Relaxed surfaces of CaSiO3 (P-1)

Miller indices refer to the conventional cell with roughly a = 7.1 Å, b = 7.3 Å, c = 7.9 Å, alpha = 103.4°, beta = 95.2°, gamma = 90.1°. A slab's termination, or an adsorbate's site, needn't be the most stable one. Unless it was free, the lattice is the bulk crystal's, which may come from another functional.

A (01-1) slab (12 Ca, 36 O and 12 Si atoms), relaxed in r2SCAN:
60
Lattice="7.075 0 0 0.7426 9.4286 0 0 0 26.4483" pbc="T T F"
O 2.126 6.563 7.471
O 2.128 3.889 8.147
O 7.057 1.042 8.254
O 4.398 1.004 8.555
Si 2.085 5.42 8.57
O 5.72 7.789 8.591
Ca 1.046 8.095 8.598
Si 5.787 1.785 8.747
Ca 2.084 1.87 8.74
Ca 5.709 5.518 8.939
O 3.176 8.924 9.205
Si 4.77 8.884 9.219
O 5.728 3.166 9.453
O 0.79 5.817 9.537
O 3.439 5.655 9.617
O 5.125 9.137 10.832
O 1.95 1.882 10.968
O 7.717 8.568 11.025
Si 3.76 5.574 11.222
O 5.38 5.568 11.274
Ca 2.806 9.078 11.584
O 3.4 4.02 11.727
Ca 0.527 6.235 11.73
Si 6.441 9.122 11.838
Si 2.102 3.044 12.042
Ca 5.706 3.324 11.976
O 2.927 6.659 12.074
O 0.806 3.967 12.309
O 5.834 1.127 12.539
O 6.054 7.974 12.948
O 2.492 2.375 13.5
O 2.712 9.223 13.909
O 0.665 6.383 14.139
O 5.62 3.691 14.374
Si 6.444 7.305 14.406
Ca 2.841 7.026 14.472
Si 2.106 1.227 14.61
Ca 0.944 4.114 14.718
O 5.146 6.329 14.721
Ca 5.74 1.271 14.864
O 3.166 4.781 15.174
Si 4.786 4.776 15.226
O 0.829 1.781 15.424
O 6.597 8.467 15.48
O 3.422 1.212 15.617
O 5.107 4.694 16.831
O 0.681 4.533 16.911
O 2.819 7.184 16.995
O 5.371 1.426 17.243
Si 3.776 1.465 17.229
Ca 2.838 4.832 17.51
Ca 6.462 8.48 17.708
Si 2.759 8.565 17.701
Ca 0.425 2.255 17.851
O 2.826 2.56 17.857
Si 6.461 4.929 17.879
O 4.148 9.346 17.894
O 1.489 9.307 18.194
O 6.418 6.46 18.301
O 6.42 3.786 18.977

A (2-10) slab (24 Ca, 72 O and 24 Si atoms), relaxed in r2SCAN:
120
Lattice="7.9246 0 0 -3.8702 15.7392 0 0 0 28.1898" pbc="T T F"
O 2.566 13.378 7.436
O 2.381 2.873 7.839
Ca 2.534 15.51 8.09
O 5.711 8.218 8.178
O 4.699 1.49 8.615
Si -0.781 7.908 8.644
O 0.28 9.122 8.682
O 1.112 11.605 8.797
Si 2.35 12.7 8.829
O -3.109 14.779 8.769
Si 3.244 2.106 8.921
Ca 1.263 4.394 8.857
Ca 4.802 10.161 8.962
O -0.043 6.604 9.124
O -0.322 1.368 9.279
O 2.87 5.826 9.565
Si 0.228 10.562 9.626
O 3.572 11.922 9.61
Si 0.819 0.315 9.733
O 2.324 1.049 9.804
O -1.293 11.034 9.783
O 1.819 13.963 9.811
Ca 6.036 2.764 9.95
Ca 2.019 7.86 10.067
O 3.542 3.28 10.151
Ca -2.266 13.284 10.328
O 5.389 5.035 10.436
Si 3.802 4.878 10.479
O 0.237 3.958 10.82
O 3.905 9.02 10.752
O 1.019 10.007 10.925
O -0.399 14.209 11.337
Si 1.189 14.194 11.313
O -3.144 15.438 11.255
Ca -0.778 5.991 11.384
O -1.647 8.054 11.75
Ca 2.925 11.12 11.791
O 1.767 15.687 11.764
O 3.221 5.103 12.032
Si 4.785 8.57 12.043
Ca 2.642 0.56 12.137
O 6.7 2.303 12.127
O 1.376 7.109 12.123
Si 0.115 3.274 12.278
O 1.919 13.13 12.306
O 4.858 12.421 12.45
Ca 0.098 9.203 12.844
Si 5.795 1.143 12.885
Si 2.624 6.401 12.871
O 3.919 7.471 12.936
O 1.355 2.571 12.989
O 4.868 9.881 13.022
Ca 3.827 14.473 13.071
O 4.345 1.717 13.196
O -0.456 4.536 13.217
Si -2.399 11.348 13.448
O -0.819 11.198 13.526
O 1.973 10.242 13.818
Ca 3.471 3.619 13.903
O 6.661 0.596 14.113
O -2.222 15.501 14.076
Ca 0.969 12.477 14.287
O 2.467 5.855 14.372
Si -1.086 4.749 14.742
O 5.259 4.899 14.664
O 4.896 11.56 14.972
O 0.095 14.379 14.994
Ca 0.613 1.623 15.118
O -0.428 6.216 15.168
O 3.085 13.526 15.201
Ca 4.342 6.894 15.345
O 0.521 8.626 15.253
Si 1.815 9.696 15.318
Si -1.355 14.954 15.304
O -0.418 3.676 15.739
O 2.521 2.967 15.884
Si 4.324 12.823 15.912
Si -0.345 7.527 16.147
O 3.064 8.988 16.067
O -2.26 13.794 16.063
Ca 1.798 15.537 16.053
O 1.219 10.994 16.158
O 2.673 0.41 16.426
Ca 1.515 4.977 16.399
O -1.837 8.042 16.44
Ca 5.217 10.106 16.806
O 7.584 0.659 16.935
Si 3.251 1.903 16.877
O 4.839 1.888 16.853
O 3.421 6.089 17.265
O 0.534 7.077 17.438
O 4.203 12.139 17.37
Si 0.637 11.219 17.711
O -0.949 11.062 17.754
Ca 6.705 2.813 17.862
O 0.898 12.817 18.038
Ca 2.421 8.237 18.122
Ca -1.596 13.333 18.24
O 2.621 2.133 18.379
O 5.733 5.063 18.407
O 2.115 15.048 18.386
Si 7.491 0.043 18.457
O 0.867 4.175 18.58
Si 4.212 5.535 18.564
O 1.569 10.27 18.625
O -3.163 14.729 18.911
O 4.483 9.493 19.066
Ca -0.363 5.936 19.228
Ca 3.176 11.703 19.333
Si 1.196 13.991 19.268
O 7.549 1.318 19.421
Si 2.09 3.396 19.361
O 3.328 4.492 19.393
O 4.16 6.975 19.507
Si 5.221 8.189 19.546
O -0.259 14.607 19.574
O -1.271 7.879 20.012
Ca 1.905 0.587 20.1
O 2.059 13.224 20.351
O 1.873 2.718 20.753

A (100) slab (12 Ca, 36 O and 12 Si atoms), relaxed in r2SCAN:
60
Lattice="7.3195 0 0 -1.8393 7.7082 0 0 0 28.698" pbc="T T F"
Ca 1.794 0.003 7.582
O 0.169 1.337 7.559
O 3.426 1.317 7.587
Si 3.344 2.142 8.931
Si 0.214 2.203 8.884
O 3.752 3.701 8.94
O -0.145 3.778 8.853
Ca 1.891 4.92 9.401
Ca 5.375 5.085 9.36
O 1.775 2.196 9.51
O 0.008 6.583 9.606
O 3.604 6.667 9.586
O 4.121 1.316 10.145
O 6.725 1.377 10.091
Si 5.451 0.343 10.396
Si -0.005 6.48 11.229
O 1.267 5.449 11.549
O 5.984 5.532 11.538
O 5.481 0.259 12.021
O 1.851 0.044 12.194
Ca 0.007 1.763 12.408
Ca 3.636 1.751 12.432
O 3.638 4.993 12.459
O 5.522 3.164 12.682
O 1.794 3.136 12.776
Si 2.057 4.704 12.81
Si 5.233 4.72 12.783
O 5.556 5.518 14.146
Ca 3.65 7.018 14.139
O 1.727 5.527 14.151
O 3.74 0.828 14.547
O -0.089 0.837 14.552
Ca -0.023 7.044 14.559
Si 0.234 1.635 15.915
Si 3.409 1.65 15.888
O 3.673 3.219 15.922
O -0.056 3.19 16.016
O 1.829 1.362 16.239
Ca 1.83 4.603 16.266
Ca 5.46 4.592 16.289
O 3.615 6.311 16.504
O -0.014 6.095 16.677
O 4.199 0.906 17.149
O 6.802 0.823 17.16
Si 3.632 7.583 17.469
Si 0.016 6.012 18.302
O 1.346 5.039 18.553
O 6.061 4.977 18.607
O 0.023 7.396 19.112
O 3.619 7.48 19.092
O 3.692 4.158 19.187
Ca 0.092 1.269 19.338
Ca 3.576 1.435 19.297
O 5.611 2.577 19.845
O 1.715 2.654 19.758
Si 2.123 4.213 19.767
Si 5.252 4.152 19.814
O 2.041 5.037 21.111
O 5.298 5.018 21.139
Ca 3.673 6.351 21.116

A (21-1) slab (24 Ca, 72 O and 24 Si atoms), relaxed in r2SCAN:
120
Lattice="9.4578 0 0 0.4198 13.5229 0 0 0 28.7663" pbc="T T F"
O 4.988 4.801 7.88
O 5.734 8.852 8.145
O 7.744 10.797 8.335
O 1.153 12.823 8.335
Ca 5.684 6.797 8.846
Si 6.593 9.906 8.943
Ca 0.398 10.764 8.878
Ca 1.661 3.296 9.123
O 6.394 2.801 9.242
Si 5.079 3.868 9.154
O 8.241 0.962 9.346
Si 0.213 0.167 9.532
O 3.737 2.987 9.496
O 7.861 6.651 9.608
O 2.759 10.229 9.658
O 5.465 10.954 9.779
O 0.343 8.564 9.973
O 1.27 1.314 10.082
Si 7.021 1.614 10.222
Si 3.929 11.108 10.162
O 7.254 9.192 10.309
O 5.475 4.895 10.369
Si 8.35 7.984 10.362
Ca 3.669 0.989 10.527
Ca 7.713 4.597 10.54
O 5.902 0.572 10.725
Ca 2.407 8.174 10.69
O 9.772 12.545 10.73
O 0.605 4.252 10.875
O 4.742 7.883 11.195
O 3.841 12.289 11.211
O 7.715 2.417 11.476
O 2.514 6.061 11.497
Ca 6.295 12.064 11.878
Si 1.401 5.071 12.041
O 8.32 7.659 12.008
Ca 0.466 2.121 12.207
Ca 4.732 5.638 12.239
Si 9.726 12.229 12.331
O 2.958 1.502 12.618
Si 4.75 8.662 12.592
O 1.469 11.129 12.625
O 7.211 5.298 12.692
O 3.17 9.214 12.701
O 8.314 11.604 12.729
O 2.073 3.9 12.976
O 5.746 9.854 13
O 0.335 0.023 13.135
O 0.354 5.816 13.071
Si 8.263 6.432 13.107
O 4.666 3.565 13.301
Si 3.252 2.854 13.441
Ca 6.844 3.027 13.546
Ca 8.176 9.465 13.515
Ca 3.033 12.91 13.526
O 4.872 7.456 13.736
Si 2.08 10.009 13.673
O 5.314 12.691 13.975
O 0.944 9.021 14.162
O 9.103 2.813 14.255
O 8.146 7.2 14.511
O 6.848 0.991 14.604
O 2.897 10.844 14.791
O 2.919 2.557 15.03
Si 5.711 0.004 15.093
Ca 0.947 6.986 15.22
Ca 5.178 10.625 15.241
Ca 9.073 0.548 15.251
Si 4.539 7.158 15.325
O 3.125 6.448 15.465
O 7.456 9.99 15.631
Si 8.986 3.581 15.66
O 7.437 4.196 15.695
O 2.045 0.159 15.766
O 5.718 6.113 15.79
O 9.355 11.931 16.037
O 4.621 0.798 16.065
O 0.58 4.715 16.074
O 4.833 8.51 16.149
O 6.742 12.407 16.142
Si 3.041 1.351 16.175
Si 7.943 11.306 16.435
Ca 3.059 4.375 16.527
Ca 7.325 7.891 16.559
Si 6.39 4.942 16.725
O 8.929 2.354 16.759
Ca 1.916 11.471 16.888
O 5.277 3.951 17.269
O 9.534 7.596 17.29
O 3.049 2.13 17.572
O 4.37 11.246 17.555
O 7.187 5.76 17.892
O 1.889 9.441 18.041
O 7.897 10.99 18.036
Ca 5.384 1.839 18.076
Ca 9.536 5.415 18.227
Ca 4.122 9.023 18.239
Si 8.899 2.028 18.405
O 2.316 5.117 18.398
O 0.537 0.821 18.457
Si 0.77 8.399 18.544
Si 4.282 12.427 18.604
O 6.521 8.698 18.685
O 7.448 1.449 18.793
O 2.746 12.581 18.987
O 5.452 13.306 19.109
O 9.388 3.362 19.159
Si 7.578 9.846 19.234
O 4.054 7.026 19.27
O 9.008 9.051 19.42
O 1.397 7.211 19.525
Si 2.713 6.145 19.613
Ca 6.13 6.717 19.643
Si 1.198 0.106 19.823
Ca 2.107 3.215 19.92
Ca 7.813 12.772 19.888
O 7.058 10.713 20.432
O 0.467 12.739 20.432
O 2.057 1.161 20.621
O 2.803 5.212 20.887

A (-111) slab (18 Ca, 54 O and 18 Si atoms), relaxed in r2SCAN:
90
Lattice="10.1215 0 0 -3.0962 9.6926 0 0 0 26.4976" pbc="T T F"
O 0.178 7.087 7.603
Ca 1.521 8.785 7.877
O 6.278 0.67 8.025
O 4.522 3.457 7.99
O 8.579 3.117 8.076
Ca 6.201 5.167 8.22
O 7.603 6.831 8.269
Si 3.134 4.035 8.4
O 3.178 5.632 8.474
Ca 0.074 1.669 8.672
Si -0.957 6.748 8.653
O 1.821 3.318 8.781
O 5.743 9.509 8.806
Si 4.176 9.608 9.011
O 3.436 8.094 9.076
O 3.77 0.349 9.507
Si 8.534 3.802 9.51
O -0.779 5.291 9.451
Ca 5.365 2.065 9.671
Si 3.618 6.625 9.761
O -0.786 7.839 9.912
O 6.986 4.018 9.981
O 5.178 6.345 10.024
Ca 6.882 8.065 10.22
O 1.2 0.438 10.377
Si -0.473 9.373 10.399
O 6.943 0.567 10.521
O -0.607 2.976 10.524
Ca 0.978 4.682 10.804
O 2.585 6.348 10.938
O 4.356 3.27 11.34
Ca 5.875 5.018 11.813
O 0.033 9.128 11.958
O 5.821 9.35 12.029
Si 7.442 0.311 12.077
Ca 0.202 1.575 12.136
O 7.588 6.708 12.074
O 1.846 3.246 12.37
Si 3.423 3.047 12.624
O 7.567 1.834 12.712
O 0 5.713 12.708
Ca 1.767 7.566 12.715
O 3.243 9.246 12.929
Si -1.568 5.855 13.031
O 7.795 4.37 13.151
O 3.662 1.579 13.346
Si 2.903 0.094 13.466
O 5.117 6.396 13.568
O 1.335 0.236 13.789
O 3.889 4.115 13.786
Ca 6.594 8.076 13.782
Si 8.034 2.902 13.874
O -0.511 2.703 14.127
Ca 1.133 4.374 14.361
Si 4.015 5.638 14.42
O 0.772 8.934 14.423
O 2.539 6.291 14.468
O -1.795 6.513 14.539
Ca 5.582 0.931 14.684
O 7.101 2.679 15.158
O 5.776 9.293 15.559
Ca 0.357 1.267 15.694
O 1.942 2.973 15.973
O 4.514 5.382 15.976
O 0.135 5.511 16.12
Si -1.288 6.268 16.099
Ca 1.478 7.576 16.278
O 4.471 1.931 16.516
O 3.183 9.297 16.473
O -0.975 7.802 16.586
Si 4.742 9.017 16.736
Ca 6.091 3.884 16.826
O 2.114 0.658 17.047
Si 2.922 2.147 16.988
O 7.687 5.6 16.99
O 4.924 7.548 17.421
Si 4.185 6.033 17.487
O -0.486 2.631 17.716
O 2.618 6.133 17.692
Ca 1.261 4.28 17.825
Si -0.805 8.894 17.844
O 8.279 0.316 18.024
Si 8.323 1.914 18.098
O 0.757 8.81 18.228
Ca 5.255 0.782 18.278
O 2.877 2.832 18.422
O 6.935 2.492 18.507
O 5.178 5.279 18.473
Ca 6.839 6.856 18.621
O -1.939 8.555 18.894

A (120) slab (24 Ca, 72 O and 24 Si atoms), relaxed in r2SCAN with the first 44 atoms held:
120
Lattice="7.9246 0 0 0.3853 15.9325 0 0 0 27.6163" pbc="T T F"
O 5.233 13.929 11.552
O 4.321 10.934 11.726
Ca 0.066 1.08 11.897
O 4.098 2.869 11.896
Ca 0.236 9.046 11.851
O 8.107 13.254 11.964
Si 6.474 6.514 12.222
Si 5.049 15.368 12.247
O 3.417 8.628 12.506
O 7.04 3.08 12.574
Ca 3.148 4.869 12.572
Ca 3.362 12.835 12.618
O 7.203 10.948 12.743
O 6.29 7.953 12.917
O 5.873 0.19 12.984
Si 8.03 12.238 13.25
O 3.772 15.113 13.289
O 7.123 5.584 13.44
Si 7.723 4.057 13.665
Ca 5.315 9.93 13.712
O 0.98 0.267 13.804
O 1.382 4.033 13.77
O 1.174 8.219 13.846
O 1.577 11.985 13.812
Ca 5.166 2.322 13.905
Si 2.758 8.195 13.951
O 3.358 6.668 14.177
O 7.095 13.071 14.327
Si 2.451 0.014 14.367
O 4.608 12.062 14.632
O 4.191 4.299 14.699
O 3.279 1.304 14.873
Ca 7.334 7.382 15.045
O 3.442 9.172 15.043
Ca 7.504 15.349 14.998
O 7.065 3.624 15.111
Si 4.007 5.738 15.394
Si 5.817 12.816 15.369
O 6.383 9.382 15.721
Ca 2.491 11.171 15.719
O 2.76 14.93 15.653
Ca 2.32 3.205 15.765
O 6.16 1.318 15.89
O 5.633 14.255 16.064
O 2.436 3.665 7.545
O 2.721 11.045 7.532
Ca 7.032 5.946 7.823
O 5.191 9.982 7.81
O 0.174 0.58 7.937
Si 4.169 11.203 8.041
Si 3.744 3.639 8.35
O 4.877 4.734 8.43
O 5.785 7.533 8.529
Ca 0.803 2.471 8.749
O 0.926 6.858 8.728
O 6.006 15.479 8.675
Ca 0.937 10.703 8.836
O 4.778 12.369 8.866
Si 7.008 0.212 9.052
Si 5.688 9.026 9.078
O 4.033 2.441 9.366
Ca 4.228 14.533 9.417
O 7.795 4.625 9.515
O 8.102 12.604 9.506
Ca 3.958 6.608 9.646
O 6.908 9.741 9.825
O 6.874 1.646 9.928
Si 0.783 5.907 10.017
O 4.327 8.9 10.054
O 8.18 15.211 10.265
Si 0.839 13.698 10.497
Ca 6.016 3.571 10.584
O 2.233 5.529 10.63
O 2.432 13.668 10.621
O 1.83 1.938 10.714
O 1.984 9.932 10.679
Ca 6.233 12.036 10.744
Si 3.401 1.884 10.842
O 3.982 0.377 11.046
O 7.77 6.703 11.176
Si 3.456 9.683 11.237
O 5.233 5.796 11.479
O 5.248 6.455 16.137
Si 7.025 2.568 16.379
O 2.711 5.548 16.44
O 6.499 11.874 16.571
Si 7.081 10.367 16.774
Ca 4.248 0.216 16.872
O 0.573 2.32 16.937
O 0.727 10.314 16.902
O 0.324 6.723 16.987
Ca 4.465 8.68 17.033
O 0.51 14.516 16.996
Si 2.103 14.486 17.119
O 2.687 12.973 17.351
O 6.154 3.352 17.562
Si 1.774 6.345 17.599
O 3.607 10.605 17.688
O 3.573 2.51 17.791
Ca 6.523 5.644 17.97
O 2.686 7.627 18.101
O 2.764 15.58 18.11
Ca 6.638 13.651 18.2
O 6.448 9.81 18.251
Si 4.793 3.225 18.538
Si 3.474 12.04 18.565
Ca 1.62 1.548 18.781
O 6.089 15.815 18.751
O 1.63 5.393 18.888
Ca 1.754 9.781 18.868
O 4.86 12.705 18.942
O 4.696 4.718 19.087
O 5.604 7.517 19.186
Si 6.737 8.612 19.266
Si 6.312 1.049 19.575
O 2.382 11.672 19.679
O 5.291 2.269 19.806
Ca 3.449 6.305 19.794
O 7.76 1.207 20.084
O 8.045 8.586 20.071

A (2-10) slab (24 Ca, 72 O and 24 Si atoms), relaxed in r2SCAN:
120
Lattice="7.9246 0 0 -3.8702 15.7392 0 0 0 29.8478" pbc="T T F"
O 2.136 13.329 7.757
O 0.594 4.321 8.523
O 3.857 9.532 8.711
Ca 2.996 11.631 8.9
Si 1.438 14.165 8.917
O -0.071 14.679 8.894
Ca -0.508 6.172 8.963
O 2.371 15.569 9.311
O -1.821 7.976 9.406
O 7.005 2.297 9.555
Ca 2.753 0.512 9.8
Si 0.256 3.409 9.773
Si 4.726 8.76 9.754
O 1.084 7.437 9.943
Si 6.053 1.163 10.253
O 4.647 12.304 10.308
O 1.826 13.24 10.254
O 4.539 1.724 10.443
O 1.486 2.688 10.569
O 3.779 7.576 10.588
O -0.534 4.581 10.737
Ca -0.248 9.339 10.664
Si 2.318 6.97 10.758
Ca 3.721 14.31 10.907
O 5.199 9.707 11.043
Si -2.49 11.342 11.297
O -0.891 11.412 11.324
Ca 3.526 3.543 11.432
O 1.838 10.185 11.466
O 6.701 0.71 11.687
O -2.211 15.394 11.682
O 2.384 5.838 11.847
Ca 0.951 12.466 12.073
Si -1.145 4.775 12.243
O 5.189 4.883 12.21
Ca 0.625 1.686 12.633
O -0.532 6.241 12.706
O 4.823 11.561 12.833
O 0.422 8.607 12.854
O 0.047 14.391 12.886
Ca 4.359 6.918 12.983
Si 1.767 9.619 12.953
O 3.042 13.573 13.033
Si -1.437 14.934 13.033
O -0.45 3.709 13.237
O 2.519 3.075 13.425
Ca 1.838 15.598 13.6
Si -0.438 7.516 13.737
O 2.978 8.825 13.661
Si 4.264 12.83 13.75
O 1.251 10.87 13.911
O -2.369 13.874 13.895
O 2.455 0.552 13.969
Ca 1.417 5.03 13.987
O -1.906 8.052 14.037
O 4.734 1.857 14.414
Si 3.149 1.964 14.427
O 7.569 0.926 14.637
Ca 5.179 10.073 14.629
O 3.334 6.064 14.858
O 0.449 7.027 14.99
Ca 6.529 3.019 15.219
O 4.139 12.166 15.211
Si 0.634 11.128 15.421
O -0.951 11.235 15.434
O 5.689 5.04 15.811
O 2.532 2.222 15.937
Ca 2.366 8.062 15.861
O 1.328 12.54 15.879
O 2.282 14.957 15.953
Si 7.444 0.262 16.097
Si 4.221 5.576 16.111
O 0.805 4.267 16.187
Ca -1.925 13.234 16.248
O 1.264 10.017 16.423
O 4.233 9.383 16.611
Si 1.35 13.897 16.815
O -3.129 15.258 16.815
Si 2.016 3.472 16.895
Ca -0.576 6.174 16.864
O 6.884 1.531 17.014
O 3.361 4.485 16.994
O -0.135 14.44 16.962
O 4.315 6.851 17.142
Ca 3.158 11.406 17.215
O -1.406 8.209 17.637
Si 4.928 8.317 17.605
Ca 2.832 0.626 17.775
O 1.399 7.253 18.001
O -2.917 12.381 18.16
O 2.124 13.437 18.166
O 1.945 2.907 18.382
Ca 0.257 9.549 18.416
O 4.674 1.679 18.524
Si 6.273 1.75 18.551
O 6.508 3.385 18.805
Ca 4.116 14.521 18.941
Si 1.465 6.121 19.09
O 4.317 8.511 19.111
Ca 4.031 3.753 19.183
O 0.004 5.516 19.26
O 2.297 10.404 19.279
O -0.756 11.368 19.405
O 7.061 0.788 19.54
Si -2.27 11.929 19.595
O -1.913 15.591 19.594
O 2.699 5.655 19.905
Ca 1.03 12.579 20.048
Si -0.943 4.332 20.093
Si 3.527 9.683 20.075
O 4.703 10.795 20.293
O 5.604 5.115 20.442
O -2.458 13.262 20.537
Ca 0.787 1.461 20.948
Ca 4.291 6.92 20.884
Si -1.525 14.666 20.931
O -0.017 14.152 20.954
O -0.074 3.56 21.137
O 3.189 8.771 21.325
O -2.223 15.503 22.091

A (110) slab (18 Ca, 54 O and 18 Si atoms), relaxed in r2SCAN with the first 34 atoms held:
90
Lattice="7.9246 0 0 1.0421 10.1313 0 0 0 29.3077" pbc="T T F"
O 4.073 0.171 11.718
O 7.989 9.533 11.9
O 5.89 5.506 12.459
O 0.839 4.737 12.64
O 7.859 2.303 12.665
O 5.057 7.92 12.698
O 2.873 9.497 12.866
Si 4.457 9.442 12.958
Ca 4.019 4.136 13.132
Ca 5.972 1.034 13.269
Si 0.762 3.371 13.547
Si 5.706 6.658 13.566
Ca 1.108 8.33 13.745
O 2.233 2.956 14.003
O 5.14 10.031 14.299
O 4.428 6.092 14.477
O 6.915 7.146 14.501
O 5.265 2.775 14.806
O 7.752 3.829 14.83
O 8.082 10.021 15.009
O 2.022 6.965 15.305
Ca 3.148 1.591 15.563
Si 6.474 3.263 15.742
Si 3.493 6.549 15.761
Ca 6.208 8.887 16.039
Ca 8.161 5.785 16.176
O 1.382 0.424 16.442
Si 7.723 0.479 16.35
O 7.123 2 16.61
O 4.321 7.618 16.643
O 3.417 5.184 16.667
O 6.29 4.415 16.849
O 4.191 0.388 17.408
O 8.107 9.75 17.589
O 5.929 2.834 7.609
O 1.677 7.688 7.678
O 6.314 0.158 7.763
O 3.371 3.721 7.911
O 3.184 10.103 8.136
Si 4.868 3.849 8.267
Ca 8.081 6.403 8.393
Ca 1.815 2.158 8.494
Si 6.335 1.5 8.562
Si 2.567 8.648 8.59
Ca 5.474 9.376 8.566
O 3.911 7.892 9.141
O 5.599 4.886 9.205
O 4.891 1.407 9.489
O 7.572 1.979 9.491
O 7.009 7.869 9.85
O 1.572 8.997 9.922
O 0.748 5.053 10.045
O 2.587 2.041 10.586
Ca 4.826 6.615 10.623
Si 8.229 8.395 10.783
Si 4.084 1.623 10.919
Ca 6.935 3.839 11.056
Ca 0.87 0.73 11.306
Si 1.495 5.58 11.38
O 3.076 5.486 11.485
O 0.939 7.125 11.658
O 5.005 2.619 11.776
O 7.175 7.302 17.532
O 3.316 2.796 17.649
O 1.18 4.435 17.822
Si 2.761 4.341 17.928
Ca 3.386 9.191 18.001
Ca 5.245 6.082 18.252
Si 8.097 8.298 18.389
Si 3.951 1.526 18.525
Ca 7.354 3.306 18.684
O 1.668 7.88 18.722
O 3.507 4.868 19.262
O 2.683 0.924 19.386
O 5.171 2.052 19.458
O 4.608 7.941 19.817
O 7.289 8.514 19.818
O 6.581 5.035 20.102
O 0.345 2.029 20.167
Ca 6.706 0.545 20.742
Si 1.689 1.273 20.717
Si 5.845 8.421 20.745
Ca 2.44 7.763 20.814
Ca 4.099 3.517 20.915
Si 7.312 6.072 21.041
O 2.113 9.95 21.172
O 0.885 6.2 21.397
O 5.866 9.763 21.544
O 2.579 2.233 21.63
O 6.251 7.087 21.698

A (1-31) slab (30 Ca, 90 O and 30 Si atoms), relaxed in r2SCAN:
150
Lattice="11.1024 0 0 5.0375 15.5974 0 0 0 26.3293" pbc="T T F"
O 5.376 3.65 7.578
O 11.123 2.91 7.824
O 8.12 8.857 7.815
O 8.91 14.076 7.797
O 11.451 13.048 7.91
O 6.552 1.111 8.142
Si 5.473 2.207 8.128
Si 9.874 12.901 8.091
Si 8.349 7.471 8.435
O 4.442 7.826 8.401
Ca 15.715 14.473 8.361
Ca 13.77 9.618 8.489
Ca 1.436 4.302 8.551
O 7.378 6.262 8.625
O 9.403 11.542 8.689
O 11.717 8.884 8.793
O 13.671 14.129 8.837
O 4.12 1.765 8.946
Ca 5.273 5.47 8.918
O 5.39 12.277 8.857
O 9.788 6.987 9.009
Si 10.291 2.486 9.114
Ca 7.317 10.622 9.077
Si 12.514 13.111 9.217
O 8.78 2.96 9.317
O 10.335 0.877 9.414
O 12.306 6.301 9.401
Si 11.291 7.53 9.522
O 12.853 11.591 9.634
Ca 8.164 15.232 9.56
Ca 8.009 0.679 9.809
O 3.232 4.071 9.905
Si 4.728 8.146 9.951
O 6.12 14.432 10.095
O 6.256 8.767 10.246
Si 3.536 2.555 10.322
Ca 8.493 4.975 10.255
Ca 10.697 10.446 10.326
Si 5.795 12.836 10.327
O 11.183 3.261 10.388
O 3.632 9.236 10.394
O 11.629 13.921 10.376
O 2.425 1.52 10.823
O 4.634 6.755 10.788
O 6.396 4.324 10.858
O 8.603 9.582 10.9
O 7.01 12.006 10.915
O 11.062 7.903 11.104
Ca 2.54 6.006 11.298
O 4.467 12.8 11.343
Ca 0.404 0.596 11.436
Si 7.425 8.631 11.437
O 9.32 14.784 11.35
O 4.709 2.405 11.454
Si 10.534 13.787 11.609
O 7.278 1.83 11.686
Ca 14.158 10.859 11.696
Si 6.212 3.01 11.779
O 7.72 7.092 11.793
O 10.18 12.227 11.813
Si 10.961 3.653 12
O 9.796 4.741 12.114
O 12.073 10.033 12.271
O 14.63 15.147 12.253
O 12.422 4.286 12.458
Si 11.77 8.465 12.492
Ca 5.775 5.949 12.594
Si 14.911 13.623 12.629
Ca 8.178 11.421 12.704
O 10.729 2.294 12.849
O 6.825 9.437 12.759
Ca 3.635 0.814 12.91
O 12.996 7.527 12.859
O 11.286 14.229 13.003
O 13.722 12.658 13.136
O 3.626 5.114 13.193
O 6.062 3.544 13.327
Ca 8.676 1.361 13.419
O 4.353 10.245 13.47
O 6.619 15.479 13.48
Ca 9.17 6.352 13.625
O 10.523 8.336 13.571
Si 2.438 4.15 13.7
Ca 11.573 11.824 13.735
Si 5.578 9.308 13.837
O 4.926 13.487 13.871
O 2.718 2.626 14.076
O 5.275 7.739 14.059
O 7.553 13.031 14.216
Si 6.387 14.119 14.329
O 7.168 5.546 14.516
O 9.628 10.68 14.536
O 5.032 0.345 14.643
Ca 3.19 6.914 14.633
Si 11.136 14.763 14.55
Si 6.814 3.986 14.721
Ca 0.804 1.579 14.893
Si 9.923 9.141 14.893
O 12.639 15.368 14.875
O 8.028 2.988 14.979
O 1.779 4.972 14.986
Ca 14.808 11.766 15.032
O 6.286 9.87 15.226
O 10.338 5.767 15.414
O 8.745 8.191 15.43
O 9.885 0.655 15.506
O 12.714 11.018 15.541
O 10.952 13.448 15.472
O 13.716 8.537 15.935
O 6.165 14.512 15.941
O 5.719 3.852 15.954
Si 11.553 4.937 16.002
Ca 6.651 7.326 16.003
Si 13.812 15.218 16.007
O 11.092 9.006 16.083
Ca 8.855 12.798 16.075
O 11.228 3.341 16.234
Si 12.62 9.626 16.378
O 14.116 13.701 16.424
Ca 4.302 1.496 16.52
O 4.495 6.182 16.696
Ca 9.184 2.54 16.769
Si 6.057 10.243 16.807
O 1.976 1.298 16.916
O 5.042 11.472 16.929
O 8.568 14.813 17.012
Si 4.834 4.662 17.113
Si 7.057 15.287 17.215
Ca 10.031 7.151 17.252
O 7.56 10.786 17.32
O 8.191 0.41 17.383
Ca 12.075 12.303 17.412
O 3.677 3.643 17.493
O 11.958 5.496 17.472
O 5.631 8.888 17.536
O 7.945 6.231 17.64
O 9.97 11.51 17.705
Ca 3.578 8.155 17.841
Ca 4.81 13.471 17.778
O 12.906 9.947 17.928
Si 8.999 10.302 17.894
Ca 1.633 3.3 17.968
O 5.758 1.064 18.187
Si 7.474 4.872 18.238
Si 11.875 15.566 18.201
O 5.897 4.725 18.419
O 8.438 3.697 18.533
O 9.228 8.916 18.514
O 6.225 14.863 18.505
O 11.972 14.123 18.751
